Relaxed structures from a DFT study of Ru(PF2)2(PF3) adsorbed on Ru(0001)

They can include metastable forms and reference structures, such as a clean host or a free molecule. Learned potentials proposed many of the starting structures, and made any amorphous part.

A slab (F7P3Ru101), relaxed in rev-vdW-DF2 with the first 50 atoms held:
111
Lattice="13.5531 0 0 -6.7765 11.7373 0 0 0 25" pbc="T T F"
Ru 0 1.565 6
Ru 2.711 1.565 6
Ru 5.421 1.565 6
Ru 8.132 1.565 6
Ru 10.842 1.565 6
Ru -1.355 3.912 6
Ru 1.355 3.912 6
Ru 4.066 3.912 6
Ru 6.777 3.912 6
Ru 9.487 3.912 6
Ru -2.711 6.26 6
Ru 0 6.26 6
Ru 2.711 6.26 6
Ru 5.421 6.26 6
Ru 8.132 6.26 6
Ru -4.066 8.607 6
Ru -1.355 8.607 6
Ru 1.355 8.607 6
Ru 4.066 8.607 6
Ru 6.776 8.607 6
Ru -5.421 10.955 6
Ru -2.711 10.955 6
Ru 0 10.955 6
Ru 2.711 10.955 6
Ru 5.421 10.955 6
Ru 1.355 0.782 8.138
Ru 4.066 0.782 8.138
Ru 6.777 0.782 8.138
Ru 9.487 0.782 8.138
Ru 12.198 0.782 8.138
Ru 0 3.13 8.138
Ru 2.711 3.13 8.138
Ru 5.421 3.13 8.138
Ru 8.132 3.13 8.138
Ru 10.843 3.13 8.138
Ru -1.355 5.477 8.138
Ru 1.355 5.477 8.138
Ru 4.066 5.477 8.138
Ru 6.777 5.477 8.138
Ru 9.487 5.477 8.138
Ru -2.711 7.825 8.138
Ru 0 7.825 8.138
Ru 2.711 7.825 8.138
Ru 5.421 7.825 8.138
Ru 8.132 7.825 8.138
Ru -4.066 10.172 8.138
Ru -1.355 10.172 8.138
Ru 1.355 10.172 8.138
Ru 4.066 10.172 8.138
Ru 6.777 10.172 8.138
Ru 2.708 6.25 10.247
Ru 4.071 8.604 10.244
Ru 5.428 10.962 10.247
Ru 0.004 1.568 10.276
Ru 2.707 1.567 10.284
Ru 5.425 1.564 10.283
Ru 8.128 1.567 10.281
Ru 10.84 1.572 10.278
Ru -1.359 3.914 10.277
Ru 1.355 3.908 10.275
Ru 4.065 3.9 10.256
Ru 6.773 3.915 10.279
Ru 9.489 3.914 10.276
Ru -2.711 6.258 10.276
Ru -0.007 6.259 10.278
Ru 5.42 6.256 10.28
Ru 8.132 6.26 10.285
Ru -4.07 8.609 10.279
Ru -1.359 8.61 10.281
Ru 1.35 8.615 10.273
Ru 6.78 8.61 10.279
Ru -5.411 10.962 10.256
Ru -2.708 10.952 10.283
Ru -0.007 10.959 10.281
Ru 2.702 10.955 10.273
Ru 1.358 0.797 12.34
Ru 4.067 0.782 12.341
Ru 6.774 0.788 12.347
Ru 9.48 0.788 12.341
Ru 12.192 0.798 12.334
Ru -0.002 3.131 12.345
Ru 2.699 3.12 12.34
Ru 5.426 3.123 12.34
Ru 8.133 3.134 12.343
Ru 10.843 3.13 12.343
Ru -1.355 5.477 12.343
Ru 1.339 5.474 12.333
Ru 6.796 5.471 12.345
Ru 9.487 5.478 12.341
Ru -2.714 7.822 12.343
Ru -0.008 7.828 12.341
Ru 2.644 7.803 12.335
Ru 8.148 7.811 12.345
Ru -4.058 10.172 12.34
Ru -1.362 10.172 12.347
Ru 4.052 10.241 12.335
Ru 4.063 5.483 12.393
Ru 5.439 7.814 12.369
Ru 1.38 10.158 12.366
Ru 6.77 10.172 12.393
Ru 3.799 8.761 14.441
P 4.02 6.497 14.474
P 5.87 9.704 14.474
F 2.92 5.797 15.432
F 5.28 6.039 15.371
F 6.896 8.843 15.374
F 5.926 11.008 15.429
P 3.558 8.893 16.645
F 2.252 8.291 17.289
F 3.498 10.319 17.311
F 4.614 8.234 17.604

A slab (F7P3Ru101), relaxed in rev-vdW-DF2 with the first 50 atoms held:
111
Lattice="13.5531 0 0 -6.7765 11.7373 0 0 0 25" pbc="T T F"
Ru 0 1.565 6
Ru 2.711 1.565 6
Ru 5.421 1.565 6
Ru 8.132 1.565 6
Ru 10.842 1.565 6
Ru -1.355 3.912 6
Ru 1.355 3.912 6
Ru 4.066 3.912 6
Ru 6.777 3.912 6
Ru 9.487 3.912 6
Ru -2.711 6.26 6
Ru 0 6.26 6
Ru 2.711 6.26 6
Ru 5.421 6.26 6
Ru 8.132 6.26 6
Ru -4.066 8.607 6
Ru -1.355 8.607 6
Ru 1.355 8.607 6
Ru 4.066 8.607 6
Ru 6.776 8.607 6
Ru -5.421 10.955 6
Ru -2.711 10.955 6
Ru 0 10.955 6
Ru 2.711 10.955 6
Ru 5.421 10.955 6
Ru 1.355 0.782 8.138
Ru 4.066 0.782 8.138
Ru 6.777 0.782 8.138
Ru 9.487 0.782 8.138
Ru 12.198 0.782 8.138
Ru 0 3.13 8.138
Ru 2.711 3.13 8.138
Ru 5.421 3.13 8.138
Ru 8.132 3.13 8.138
Ru 10.843 3.13 8.138
Ru -1.355 5.477 8.138
Ru 1.355 5.477 8.138
Ru 4.066 5.477 8.138
Ru 6.777 5.477 8.138
Ru 9.487 5.477 8.138
Ru -2.711 7.825 8.138
Ru 0 7.825 8.138
Ru 2.711 7.825 8.138
Ru 5.421 7.825 8.138
Ru 8.132 7.825 8.138
Ru -4.066 10.172 8.138
Ru -1.355 10.172 8.138
Ru 1.355 10.172 8.138
Ru 4.066 10.172 8.138
Ru 6.777 10.172 8.138
Ru 5.423 10.958 10.223
Ru -0.004 1.571 10.271
Ru 2.722 1.573 10.263
Ru 5.42 1.56 10.286
Ru 8.117 1.578 10.252
Ru 10.845 1.574 10.264
Ru -1.354 3.918 10.288
Ru 1.353 3.905 10.272
Ru 4.06 3.914 10.287
Ru 6.781 3.915 10.282
Ru 9.485 3.911 10.277
Ru 5.424 6.244 10.251
Ru -2.708 6.262 10.277
Ru -0.004 6.263 10.274
Ru 2.713 6.266 10.278
Ru 8.129 6.262 10.278
Ru -4.061 8.609 10.288
Ru -1.355 8.603 10.275
Ru 1.351 8.607 10.287
Ru 4.058 8.603 10.27
Ru 6.785 8.607 10.266
Ru -5.418 10.95 10.272
Ru -2.719 10.957 10.273
Ru 0.005 10.956 10.278
Ru 2.701 10.952 10.271
Ru 4.106 0.785 12.341
Ru 6.771 0.785 12.335
Ru 5.428 3.134 12.338
Ru 8.13 3.142 12.34
Ru 10.847 3.146 12.341
Ru -0.016 3.156 12.341
Ru 2.733 3.162 12.341
Ru -1.352 5.475 12.342
Ru 1.357 5.475 12.336
Ru 4.064 5.472 12.335
Ru 6.789 5.47 12.339
Ru 9.489 5.478 12.34
Ru -2.711 7.828 12.343
Ru -0.001 7.823 12.342
Ru 2.677 7.811 12.346
Ru 8.149 7.821 12.343
Ru -4.046 10.148 12.342
Ru -1.357 10.172 12.337
Ru 1.323 10.153 12.345
Ru 9.47 0.789 12.377
Ru 12.21 0.77 12.354
Ru 5.42 7.807 12.377
Ru 4.091 10.186 12.382
Ru 6.771 10.19 12.352
Ru 1.389 0.799 12.47
P 10.234 0.071 14.379
P 5.208 8.829 14.381
P 1.686 0.972 14.61
Ru 5.567 11.044 14.556
F 3.943 8.378 15.275
F 2.434 10.923 15.257
F 2.89 0.32 15.404
F 1.664 2.338 15.411
F 10.411 1.21 15.536
F 6.301 8.412 15.52
F 0.522 0.263 15.619

A slab (F7P3Ru101), relaxed in rev-vdW-DF2 with the first 50 atoms held:
111
Lattice="13.5531 0 0 -6.7765 11.7373 0 0 0 25" pbc="T T F"
Ru 0 1.565 6
Ru 2.711 1.565 6
Ru 5.421 1.565 6
Ru 8.132 1.565 6
Ru 10.842 1.565 6
Ru -1.355 3.912 6
Ru 1.355 3.912 6
Ru 4.066 3.912 6
Ru 6.777 3.912 6
Ru 9.487 3.912 6
Ru -2.711 6.26 6
Ru 0 6.26 6
Ru 2.711 6.26 6
Ru 5.421 6.26 6
Ru 8.132 6.26 6
Ru -4.066 8.607 6
Ru -1.355 8.607 6
Ru 1.355 8.607 6
Ru 4.066 8.607 6
Ru 6.776 8.607 6
Ru -5.421 10.955 6
Ru -2.711 10.955 6
Ru 0 10.955 6
Ru 2.711 10.955 6
Ru 5.421 10.955 6
Ru 1.355 0.782 8.138
Ru 4.066 0.782 8.138
Ru 6.777 0.782 8.138
Ru 9.487 0.782 8.138
Ru 12.198 0.782 8.138
Ru 0 3.13 8.138
Ru 2.711 3.13 8.138
Ru 5.421 3.13 8.138
Ru 8.132 3.13 8.138
Ru 10.843 3.13 8.138
Ru -1.355 5.477 8.138
Ru 1.355 5.477 8.138
Ru 4.066 5.477 8.138
Ru 6.777 5.477 8.138
Ru 9.487 5.477 8.138
Ru -2.711 7.825 8.138
Ru 0 7.825 8.138
Ru 2.711 7.825 8.138
Ru 5.421 7.825 8.138
Ru 8.132 7.825 8.138
Ru -4.066 10.172 8.138
Ru -1.355 10.172 8.138
Ru 1.355 10.172 8.138
Ru 4.066 10.172 8.138
Ru 6.777 10.172 8.138
Ru -0.002 6.25 10.247
Ru 1.36 8.604 10.244
Ru 2.718 10.962 10.247
Ru -0.003 1.567 10.284
Ru 2.714 1.564 10.283
Ru 5.418 1.567 10.281
Ru 8.129 1.572 10.278
Ru 10.846 1.568 10.276
Ru -1.356 3.908 10.276
Ru 1.354 3.9 10.256
Ru 4.062 3.915 10.279
Ru 6.778 3.914 10.276
Ru 9.483 3.915 10.277
Ru -2.718 6.259 10.278
Ru 2.71 6.256 10.279
Ru 5.422 6.26 10.285
Ru 8.131 6.258 10.276
Ru -4.069 8.61 10.281
Ru -1.36 8.615 10.273
Ru 4.069 8.61 10.279
Ru 6.773 8.609 10.279
Ru -5.419 10.952 10.283
Ru -2.717 10.959 10.281
Ru -0.009 10.955 10.273
Ru 5.432 10.962 10.256
Ru 1.357 0.782 12.341
Ru 4.063 0.788 12.347
Ru 6.77 0.788 12.341
Ru 9.482 0.798 12.334
Ru 12.2 0.797 12.34
Ru -0.011 3.12 12.34
Ru 2.715 3.123 12.34
Ru 5.422 3.134 12.343
Ru 8.132 3.13 12.343
Ru 10.84 3.131 12.344
Ru -1.372 5.474 12.334
Ru 4.086 5.471 12.344
Ru 6.775 5.478 12.341
Ru 9.487 5.477 12.343
Ru -2.719 7.828 12.341
Ru -0.066 7.803 12.334
Ru 5.437 7.811 12.344
Ru 8.128 7.822 12.343
Ru -4.072 10.172 12.347
Ru 1.341 10.24 12.334
Ru 6.784 10.172 12.34
Ru 1.352 5.484 12.392
Ru 2.728 7.815 12.37
Ru -1.331 10.158 12.365
Ru 4.059 10.172 12.392
Ru 1.09 8.76 14.441
P 1.304 6.496 14.473
P 3.157 9.71 14.473
F 0.2 5.796 15.426
F 2.561 6.032 15.373
F 4.186 8.855 15.376
F 3.21 11.017 15.424
P 0.857 8.891 16.646
F -0.437 8.271 17.297
F 0.776 10.319 17.307
F 1.926 8.252 17.603

A slab (F7P3Ru101), relaxed in rev-vdW-DF2 with the first 50 atoms held:
111
Lattice="13.5531 0 0 -6.7765 11.7373 0 0 0 25" pbc="T T F"
Ru 0 1.565 6
Ru 2.711 1.565 6
Ru 5.421 1.565 6
Ru 8.132 1.565 6
Ru 10.842 1.565 6
Ru -1.355 3.912 6
Ru 1.355 3.912 6
Ru 4.066 3.912 6
Ru 6.777 3.912 6
Ru 9.487 3.912 6
Ru -2.711 6.26 6
Ru 0 6.26 6
Ru 2.711 6.26 6
Ru 5.421 6.26 6
Ru 8.132 6.26 6
Ru -4.066 8.607 6
Ru -1.355 8.607 6
Ru 1.355 8.607 6
Ru 4.066 8.607 6
Ru 6.776 8.607 6
Ru -5.421 10.955 6
Ru -2.711 10.955 6
Ru 0 10.955 6
Ru 2.711 10.955 6
Ru 5.421 10.955 6
Ru 1.355 0.782 8.138
Ru 4.066 0.782 8.138
Ru 6.777 0.782 8.138
Ru 9.487 0.782 8.138
Ru 12.198 0.782 8.138
Ru 0 3.13 8.138
Ru 2.711 3.13 8.138
Ru 5.421 3.13 8.138
Ru 8.132 3.13 8.138
Ru 10.843 3.13 8.138
Ru -1.355 5.477 8.138
Ru 1.355 5.477 8.138
Ru 4.066 5.477 8.138
Ru 6.777 5.477 8.138
Ru 9.487 5.477 8.138
Ru -2.711 7.825 8.138
Ru 0 7.825 8.138
Ru 2.711 7.825 8.138
Ru 5.421 7.825 8.138
Ru 8.132 7.825 8.138
Ru -4.066 10.172 8.138
Ru -1.355 10.172 8.138
Ru 1.355 10.172 8.138
Ru 4.066 10.172 8.138
Ru 6.777 10.172 8.138
Ru -5.432 10.959 10.248
Ru -2.712 10.964 10.243
Ru 0.009 10.959 10.248
Ru -0.013 1.573 10.257
Ru 2.704 1.568 10.279
Ru 5.426 1.567 10.279
Ru 8.142 1.572 10.256
Ru 10.842 1.562 10.284
Ru -1.354 3.917 10.283
Ru 1.353 3.911 10.278
Ru 4.064 3.915 10.285
Ru 6.775 3.91 10.279
Ru 9.484 3.917 10.283
Ru -2.712 6.255 10.281
Ru -0.001 6.258 10.282
Ru 2.711 6.262 10.276
Ru 5.419 6.262 10.276
Ru 8.131 6.258 10.281
Ru -4.063 8.601 10.273
Ru -1.36 8.602 10.273
Ru 1.358 8.604 10.279
Ru 4.065 8.604 10.277
Ru 6.771 8.604 10.278
Ru 2.713 10.959 10.276
Ru 5.417 10.959 10.275
Ru 9.502 0.778 12.34
Ru 12.183 0.778 12.341
Ru -0.005 3.137 12.34
Ru 2.713 3.149 12.343
Ru 5.416 3.148 12.344
Ru 8.133 3.136 12.34
Ru 10.842 3.132 12.341
Ru -1.351 5.471 12.346
Ru 1.36 5.477 12.344
Ru 4.067 5.475 12.341
Ru 6.772 5.477 12.342
Ru 9.484 5.472 12.346
Ru 0.002 7.817 12.342
Ru 2.713 7.825 12.342
Ru 5.42 7.825 12.342
Ru 8.13 7.818 12.342
Ru -4.116 10.128 12.333
Ru -1.302 10.125 12.335
Ru 1.368 10.16 12.335
Ru 4.066 10.17 12.344
Ru 6.765 10.161 12.335
Ru 1.359 0.775 12.394
Ru 4.065 0.804 12.368
Ru 6.773 0.775 12.394
Ru -2.712 7.854 12.366
Ru -2.709 10.643 14.439
P 2.209 0.218 14.476
P 5.923 0.221 14.475
F 2.43 1.534 15.383
F 5.699 1.538 15.379
F -5.727 11.342 15.422
F 0.306 11.348 15.423
P -2.708 10.364 16.642
F -3.899 9.563 17.293
F -1.518 9.563 17.293
F -2.709 11.603 17.607
